Relaxed structures: Fm-3m ZrC(100) on P63/mmc Ti(10-10)

6 cells of ZrC(100) on 5 of Ti(10-10), with [01-3] along [2-423]; the film is strained by +3.9% and −1.5% in the plane and −0.3% along its normal. The learned potential PET-MAD placed the film on the substrate, for up to three pairs of terminations. DFT then relaxed up to 6 Å on each side of the interface, with the rest of the substrate held and the rest of the film rigid, and the same atoms of each slab alone.

The interface (30 C, 50 Ti and 30 Zr atoms), relaxed in r2SCAN+rVV10:
110
Lattice="-5.86 4.6375 0 -2.93 -9.275 0 0 0 35.84" pbc="T T F"
Ti -5.872 -5.793 6.875
Ti -2.942 -5.793 6.875
Ti -5.872 -1.156 6.875
Ti -2.942 -1.156 6.875
Ti -5.872 3.482 6.875
Ti -7.335 -3.477 7.676
Ti -4.405 -3.477 7.676
Ti -1.475 -3.477 7.676
Ti -4.405 1.16 7.676
Ti -1.475 1.16 7.676
Ti -4.401 -5.793 9.264
Ti -7.331 -1.156 9.264
Ti -4.401 -1.156 9.264
Ti -1.471 -1.156 9.264
Ti -4.401 3.482 9.264
Ti -2.934 -8.111 10.08
Ti -5.864 -3.474 10.08
Ti -2.934 -3.474 10.08
Ti -5.864 1.164 10.08
Ti -2.934 1.164 10.08
Ti -5.86 -5.797 11.77
Ti -2.93 -5.797 11.77
Ti -5.86 -1.159 11.77
Ti -2.93 -1.159 11.77
Ti -5.86 3.478 11.77
Ti -7.325 -3.478 12.615
Ti -4.395 -3.478 12.615
Ti -1.465 -3.478 12.615
Ti -4.395 1.159 12.615
Ti -1.465 1.159 12.615
Ti -7.343 -5.766 14.348
Ti -4.373 -5.808 14.325
Ti -7.329 -1.201 14.326
Ti -4.393 -1.142 14.294
Ti -1.461 -1.108 14.332
Ti -2.921 -3.474 15.007
Ti -5.877 1.169 15.026
Ti -2.938 -8.119 15.165
Ti -5.81 -3.591 15.172
Ti -2.967 1.322 15.19
Ti -5.864 -1.209 16.7
Ti -2.92 -1.063 16.674
Ti -3.073 -5.702 16.867
Ti -5.664 3.429 16.985
Ti -1.458 -3.409 17.361
Ti -5.843 -5.642 17.499
Ti -4.051 -3.27 17.531
Ti -4.694 0.951 17.513
Ti -7.438 -3.193 17.579
Ti -1.394 0.992 17.584
C -4.41 -1.169 18.351
C -5.902 2.026 19.011
C -2.859 -4.121 19.12
Zr -2.203 -1.674 19.578
Zr -6.594 -0.397 19.611
C -5.871 -5.635 19.663
C -7.339 -2.632 19.668
C -1.485 0.578 19.658
Zr -3.648 -6.403 19.769
Zr -8.082 -4.887 19.805
Zr -5.222 -3.434 19.817
Zr -3.582 1.462 19.794
C -2.225 -1.804 21.905
C -6.579 -0.228 21.917
C -3.653 -6.396 21.998
C -8.089 -4.906 22.009
Zr -2.92 -4.081 22.046
C -5.125 -3.326 21.996
Zr -7.34 -2.546 22.036
Zr -1.476 0.513 22.029
C -3.688 1.305 21.983
Zr -5.864 -5.654 22.055
Zr -4.403 -1.014 22.122
Zr -5.885 2.048 22.065
Zr -3.671 -6.426 24.349
C -5.869 -5.653 24.349
Zr -8.066 -4.88 24.349
C -2.939 -4.107 24.349
Zr -5.136 -3.334 24.349
C -7.334 -2.561 24.349
Zr -2.207 -1.788 24.349
C -4.404 -1.015 24.349
Zr -6.601 -0.242 24.349
C -1.474 0.531 24.349
Zr -3.671 1.304 24.349
C -5.869 2.076 24.349
C -3.674 -6.429 26.696
Zr -5.87 -5.651 26.661
C -8.069 -4.883 26.696
Zr -2.94 -4.105 26.661
C -5.139 -3.337 26.696
Zr -7.335 -2.559 26.661
C -2.209 -1.792 26.696
Zr -4.405 -1.013 26.661
C -6.604 -0.246 26.696
Zr -1.475 0.532 26.661
C -3.674 1.3 26.696
Zr -5.87 2.078 26.661
Zr -3.674 -6.427 28.939
Zr -8.069 -4.881 28.939
Zr -5.139 -3.335 28.939
Zr -2.209 -1.79 28.939
Zr -6.604 -0.244 28.939
Zr -3.674 1.302 28.939
C -5.869 -5.657 29.011
C -2.939 -4.111 29.011
C -7.334 -2.565 29.011
C -4.404 -1.019 29.011
C -1.474 0.527 29.011
C -5.869 2.073 29.011

The strained slab of Fm-3m ZrC(100) alone (30 C and 30 Zr atoms), relaxed in r2SCAN+rVV10:
60
Lattice="-5.86 4.6375 0 -2.93 -9.275 0 0 0 22.4" pbc="T T F"
Zr -3.661 -6.351 6.605
C -5.858 -5.579 6.551
Zr -8.056 -4.805 6.605
C -2.928 -4.033 6.551
Zr -5.126 -3.259 6.605
C -7.323 -2.487 6.551
Zr -2.196 -1.713 6.605
C -4.393 -0.942 6.551
Zr -6.591 -0.168 6.605
C -1.463 0.604 6.551
Zr -3.661 1.378 6.605
C -5.858 2.15 6.551
C -3.661 -6.351 8.838
C -8.056 -4.805 8.838
C -5.126 -3.259 8.838
C -2.196 -1.713 8.838
C -6.591 -0.168 8.838
C -3.661 1.378 8.838
Zr -5.858 -5.577 8.876
Zr -2.929 -4.031 8.876
Zr -7.323 -2.486 8.876
Zr -4.394 -0.94 8.876
Zr -1.464 0.606 8.876
Zr -5.858 2.152 8.876
Zr -3.661 -6.35 11.201
C -5.858 -5.577 11.201
Zr -8.056 -4.804 11.201
C -2.928 -4.031 11.201
Zr -5.126 -3.258 11.201
C -7.323 -2.485 11.201
Zr -2.196 -1.712 11.201
C -4.393 -0.939 11.201
Zr -6.591 -0.167 11.201
C -1.463 0.606 11.201
Zr -3.661 1.379 11.201
C -5.858 2.152 11.201
C -3.663 -6.353 13.549
Zr -5.859 -5.575 13.513
C -8.058 -4.808 13.549
Zr -2.929 -4.029 13.513
C -5.128 -3.262 13.549
Zr -7.324 -2.484 13.513
C -2.198 -1.716 13.549
Zr -4.394 -0.938 13.513
C -6.593 -0.17 13.549
Zr -1.464 0.608 13.513
C -3.663 1.376 13.549
Zr -5.859 2.154 13.513
Zr -3.663 -6.351 15.792
Zr -8.059 -4.806 15.792
Zr -5.128 -3.26 15.792
Zr -2.199 -1.714 15.792
Zr -6.593 -0.168 15.792
Zr -3.663 1.378 15.792
C -5.858 -5.581 15.863
C -2.929 -4.035 15.863
C -7.323 -2.489 15.863
C -4.394 -0.943 15.863
C -1.463 0.602 15.863
C -5.859 2.148 15.863
